Relaxed surfaces of Sb2Se (P-3m1)

Miller indices refer to the conventional cell with roughly a = 4.2 Å, c = 17.7 Å. A slab's termination, or an adsorbate's site, needn't be the most stable one. Unless it was free, the lattice is the bulk crystal's, which may come from another functional.

A (0 1 -1 11) slab (48 Sb and 24 Se atoms), relaxed in r2SCAN+D4 with the first 36 atoms held:
72
Lattice="4.1688 0 0 -2.0844 43.3918 0 0 0 28.5125" pbc="T T F"
Se 2.084 13.434 11.504
Sb 2.084 23.937 11.541
Sb 2.084 34.407 11.653
Sb 0 1.481 11.773
Se 0 6.608 12.074
Sb 0 11.735 12.375
Sb 0 22.202 12.495
Sb 0 32.672 12.607
Se 0 43.175 12.644
Se 0 16.738 12.959
Sb 0 27.241 12.996
Sb 0 37.711 13.108
Sb 2.084 4.786 13.228
Se 2.084 9.913 13.529
Sb 2.084 15.04 13.83
Sb 2.084 25.506 13.95
Se 0 3.087 14.099
Sb 2.084 35.976 14.062
Se 2.084 20.042 14.414
Sb 2.084 30.545 14.451
Sb 2.084 41.015 14.563
Sb 0 8.09 14.683
Se 0 13.217 14.984
Sb 0 18.344 15.285
Sb 0 28.81 15.405
Sb 0 39.28 15.516
Se 2.084 6.391 15.553
Se 0 23.346 15.869
Sb 0 33.849 15.906
Sb 2.084 0.928 16.017
Sb 2.084 11.394 16.137
Se 2.084 16.521 16.438
Sb 2.084 21.648 16.739
Sb 2.084 32.115 16.859
Se 0 9.696 17.008
Sb 2.084 42.585 16.971
Se 0 3.775 7.194
Sb 2.084 1.997 8.181
Se 2.084 6.99 8.505
Sb 2.084 27.572 8.939
Sb 2.084 17.204 9.017
Se 0 0.304 9.201
Sb 0 5.312 9.301
Sb 0 25.776 9.569
Se 0 10.158 10.046
Sb 0 20.718 10.062
Sb 0 15.651 10.153
Sb 0 31.005 10.27
Se 2.084 3.325 10.515
Sb 0 41.572 10.469
Sb 2.084 8.475 10.887
Sb 2.084 19.081 11.16
Se 2.084 40.031 11.177
Sb 2.084 29.296 11.255
Se 2.084 26.491 17.336
Sb 2.084 37.226 17.258
Sb 0 4.049 17.352
Sb 0 14.654 17.625
Se 0 19.804 17.997
Sb 0 24.95 18.043
Sb 0 35.516 18.243
Sb 2.084 7.478 18.36
Sb 2.084 2.411 18.45
Se 2.084 12.972 18.467
Sb 0 40.745 18.944
Sb 2.084 17.818 19.211
Se 2.084 22.825 19.312
Sb 0 5.926 19.496
Sb 2.084 38.949 19.573
Se 0 16.14 20.007
Sb 0 21.132 20.331
Se 2.084 19.355 21.319

A (0 1 -1 10) slab (42 Sb and 21 Se atoms), relaxed in r2SCAN+D4 with the first 30 atoms held:
63
Lattice="4.1688 0 0 0 40.114 0 0 0 28.1773" pbc="T T F"
Sb 2.084 18.817 11.595
Sb 0 1.386 11.696
Se 2.084 13.34 11.861
Sb 2.084 29.276 12.087
Se 0 6.499 12.183
Sb 2.084 23.835 12.279
Se 2.084 39.771 12.505
Sb 0 11.611 12.67
Sb 2.084 34.294 12.77
Sb 0 22.067 13.169
Sb 2.084 4.635 13.27
Se 0 16.589 13.435
Sb 0 32.526 13.66
Se 2.084 9.748 13.756
Sb 0 27.084 13.852
Se 0 2.906 14.078
Sb 2.084 14.861 14.243
Sb 0 37.543 14.344
Sb 2.084 25.316 14.743
Sb 0 7.884 14.843
Se 2.084 19.839 15.008
Sb 2.084 35.775 15.234
Se 0 12.997 15.33
Sb 2.084 30.333 15.426
Se 2.084 6.156 15.652
Sb 0 18.11 15.817
Sb 2.084 0.678 15.917
Sb 0 28.565 16.316
Sb 2.084 11.134 16.417
Se 0 23.088 16.582
Se 0 3.722 7.231
Sb 2.084 1.961 8.154
Sb 0 24.398 8.267
Se 2.084 6.946 8.631
Se 0 0.167 9.109
Sb 2.084 22.704 9.149
Sb 0 5.285 9.382
Sb 2.084 27.753 9.676
Se 0 10.098 10.278
Sb 2.084 38.239 10.331
Se 2.084 3.213 10.528
Sb 0 26.036 10.636
Sb 0 20.516 10.798
Sb 2.084 8.419 11.103
Sb 0 31.045 11.203
Se 0 36.749 11.26
Se 2.084 16.24 17.014
Sb 0 33.554 16.964
Sb 0 39.123 16.963
Se 0 9.396 17.204
Sb 2.084 21.479 17.218
Sb 0 4.186 17.466
Sb 2.084 31.805 17.879
Sb 2.084 2.442 18.168
Sb 0 14.203 18.17
Se 0 19.264 18.416
Sb 2.084 36.77 18.499
Se 2.084 12.503 18.89
Sb 2.084 17.514 19.344
Sb 0 35.039 19.422
Sb 0 0.027 19.809
Se 0 15.705 20.309
Sb 2.084 38.464 20.814

A (0 1 -1 12) slab (48 Sb and 24 Se atoms), relaxed in r2SCAN+D4 with the first 34 atoms held:
72
Lattice="4.1688 0 0 0 46.7187 0 0 0 28.0046" pbc="T T F"
Sb 0 32.763 11.697
Sb 0 1.562 11.834
Sb 0 22.295 11.911
Se 0 6.696 11.976
Sb 0 37.815 12.04
Sb 0 11.83 12.117
Sb 0 27.347 12.255
Se 0 16.848 12.545
Se 2.084 46.61 12.758
Sb 2.084 36.111 13.048
Sb 2.084 4.91 13.185
Se 2.084 10.044 13.327
Sb 2.084 25.643 13.262
Sb 2.084 41.163 13.391
Sb 2.084 15.178 13.468
Sb 2.084 30.695 13.606
Se 2.084 20.196 13.896
Se 0 3.239 14.109
Sb 0 39.459 14.399
Sb 0 8.258 14.537
Sb 0 28.991 14.613
Se 0 13.392 14.678
Sb 0 44.511 14.743
Sb 0 18.526 14.819
Sb 0 34.043 14.957
Se 0 23.544 15.247
Se 2.084 6.587 15.46
Sb 2.084 42.807 15.75
Sb 2.084 11.606 15.888
Se 2.084 16.74 16.029
Sb 2.084 32.339 15.964
Sb 2.084 1.141 16.094
Sb 2.084 21.874 16.17
Sb 2.084 37.391 16.308
Se 0 3.686 7.181
Sb 2.084 1.955 8.203
Sb 2.084 27.548 8.198
Se 2.084 6.944 8.409
Sb 2.084 17.187 8.612
Sb 0 25.758 8.858
Se 0 0.318 9.34
Sb 0 5.294 9.259
Sb 0 31.017 9.419
Sb 0 20.747 9.521
Se 0 10.174 9.839
Sb 0 15.674 9.801
Se 2.084 3.344 10.543
Sb 2.084 29.339 10.46
Sb 2.084 44.928 10.646
Sb 2.084 8.529 10.748
Sb 2.084 19.15 10.677
Sb 2.084 34.454 10.689
Sb 2.084 24.052 10.904
Se 2.084 13.445 11.181
Se 0 43.414 11.417
Se 2.084 26.736 16.62
Se 0 9.983 16.816
Sb 0 4.489 16.92
Sb 0 46.158 17.119
Sb 0 14.899 17.274
Sb 0 35.698 17.299
Sb 0 25.214 17.37
Se 0 20.07 17.477
Sb 0 40.933 17.703
Sb 2.084 3.018 18.209
Se 2.084 13.269 18.178
Sb 2.084 39.215 18.524
Se 2.084 23.128 18.699
Sb 2.084 18.116 18.76
Se 0 16.476 19.612
Sb 0 21.468 19.773
Se 2.084 19.725 20.814

A (0 1 -1 10) slab (42 Sb and 21 Se atoms), relaxed in r2SCAN+D4 with the first 27 atoms held:
63
Lattice="4.1688 0 0 0 40.114 0 0 0 27.5129" pbc="T T F"
Sb 2.084 18.817 11.595
Sb 0 1.386 11.696
Se 2.084 13.34 11.861
Sb 2.084 29.276 12.087
Se 0 6.499 12.183
Sb 2.084 23.835 12.279
Se 2.084 39.771 12.505
Sb 0 11.611 12.67
Sb 2.084 34.294 12.77
Sb 0 22.067 13.169
Sb 2.084 4.635 13.27
Se 0 16.589 13.435
Sb 0 32.526 13.66
Se 2.084 9.748 13.756
Sb 0 27.084 13.852
Se 0 2.906 14.078
Sb 2.084 14.861 14.243
Sb 0 37.543 14.344
Sb 2.084 25.316 14.743
Sb 0 7.884 14.843
Se 2.084 19.839 15.008
Sb 2.084 35.775 15.234
Se 0 12.997 15.33
Sb 2.084 30.333 15.426
Se 2.084 6.156 15.652
Sb 0 18.11 15.817
Sb 2.084 0.678 15.917
Se 0 3.836 7.206
Sb 2.084 2.029 8.13
Se 2.084 6.997 8.621
Se 0 0.303 9.092
Sb 0 5.307 9.361
Sb 2.084 17.087 9.354
Sb 2.084 27.6 9.756
Se 0 10.104 10.26
Sb 2.084 38.243 10.277
Se 2.084 3.272 10.513
Sb 0 15.525 10.524
Sb 0 25.838 10.472
Sb 0 20.583 10.688
Se 0 36.677 10.929
Sb 2.084 8.421 11.058
Sb 0 31.025 11.209
Sb 0 28.592 16.33
Sb 2.084 11.161 16.427
Se 0 22.943 16.558
Sb 0 38.971 16.804
Sb 0 33.667 16.891
Se 2.084 16.258 16.988
Se 0 9.479 17.235
Sb 2.084 21.381 17.224
Sb 0 3.738 17.357
Sb 2.084 31.932 17.819
Sb 0 14.246 18.144
Sb 2.084 2.066 18.404
Se 0 19.193 18.398
Sb 2.084 7.152 18.456
Sb 2.084 37.146 18.743
Se 2.084 12.534 18.87
Sb 0 35.314 19.269
Sb 2.084 17.498 19.416
Sb 0 5.564 19.545
Se 0 15.69 20.325

A (01-15) slab (30 Sb and 15 Se atoms), relaxed in r2SCAN+D4 with the first 18 atoms held:
45
Lattice="4.1688 0 0 -2.0844 25.131 0 0 0 28.3018" pbc="T T F"
Sb 0 13.248 12.164
Se 2.084 1.412 12.275
Sb 2.084 11.29 12.456
Sb 2.084 24.648 12.502
Se 0 22.538 12.951
Sb 0 8.655 13.446
Sb 2.084 20.428 13.4
Se 0 18.533 13.626
Sb 2.084 6.697 13.738
Sb 2.084 15.841 14.675
Se 0 4.005 14.787
Sb 2.084 2.11 15.014
Sb 0 13.883 14.967
Se 0 0 15.463
Sb 0 23.021 15.911
Sb 2.084 11.248 15.958
Se 2.084 21.126 16.138
Sb 0 9.29 16.25
Sb 0 7.715 7.352
Sb 2.084 5.825 7.701
Sb 0 3.1 8.693
Sb 2.084 1.265 9.262
Sb 2.084 10.597 9.668
Se 2.084 23.885 9.921
Sb 0 8.684 10.088
Sb 0 21.963 10.251
Se 2.084 20.026 10.624
Sb 2.084 6.071 10.798
Sb 0 17.676 10.983
Sb 0 4.173 11.32
Se 2.084 16.017 11.299
Sb 0 18.646 16.829
Se 2.084 6.516 17.434
Sb 2.084 16.806 17.356
Sb 0 4.606 17.758
Se 2.084 2.457 18.16
Sb 0 14.101 18.243
Sb 0 0.218 18.492
Se 0 23.487 18.621
Sb 2.084 12.231 18.669
Se 0 9.034 19.723
Sb 2.084 7.37 19.97
Se 0 4.82 20.47
Sb 2.084 2.815 20.824
Se 0 0.832 21.053
